Relaxed crystal structures

Mn5V4O12 (C2/c), relaxed in r2SCAN+U:
{"group": "C2/c", "cell": {"a": 8.459, "b": 8.835, "c": 13.245, "beta": 109.04}, "sites": [["Mn", "4e", 0, 0.8827, 0.25], ["Mn", "8f", 0.1649, 0.497, 0.3337], ["Mn", "8f", 0.1625, 0.3801, 0.583], ["V", "4a", 0, 0, 0], ["V", "4c", 0.25, 0.25, 0], ["V", "8f", 0.0842, 0.2457, 0.1666], ["O", "8f", 0.0088, 0.2277, 0.0056], ["O", "8f", 0.0726, 0.4796, 0.1774], ["O", "8f", 0.1011, 0.0133, 0.1587], ["O", "8f", 0.1478, 0.2475, 0.325], ["O", "8f", 0.1872, 0.2492, 0.8424], ["O", "8f", 0.2529, 0.0201, 0.012]]}

Mn5V4O12 (C2/c), relaxed in r2SCAN+U:
{"group": "C2/c", "cell": {"a": 8.647, "b": 8.587, "c": 13.385, "beta": 107.71}, "sites": [["Mn", "4e", 0, 0.8733, 0.25], ["Mn", "8f", 0.1682, 0.4957, 0.3337], ["Mn", "8f", 0.169, 0.3792, 0.5836], ["V", "4a", 0, 0, 0], ["V", "4c", 0.25, 0.25, 0], ["V", "8f", 0.0799, 0.2474, 0.1637], ["O", "8f", 0.0112, 0.2408, 0.0077], ["O", "8f", 0.077, 0.4635, 0.1676], ["O", "8f", 0.0814, 0.022, 0.157], ["O", "8f", 0.1419, 0.2423, 0.3195], ["O", "8f", 0.1915, 0.2545, 0.8423], ["O", "8f", 0.2306, 0.0177, 0.0023]]}

V2B2O5 (P-1), relaxed in r2SCAN+U:
{"group": "P-1", "cell": {"a": 3.166, "b": 6.379, "c": 9.269, "alpha": 104.13, "beta": 89.28, "gamma": 90.35}, "sites": [["V", "2i", 0.732, 0.1926, 0.3439], ["V", "2i", 0.2271, 0.3776, 0.1051], ["B", "2i", 0.689, 0.678, 0.3601], ["B", "2i", 0.3403, 0.8708, 0.1699], ["O", "2i", 0.2594, 0.6938, 0.0577], ["O", "2i", 0.2428, 0.0804, 0.1762], ["O", "2i", 0.7216, 0.477, 0.2645], ["O", "2i", 0.5534, 0.85, 0.2993], ["O", "2i", 0.7763, 0.7246, 0.5044]]}
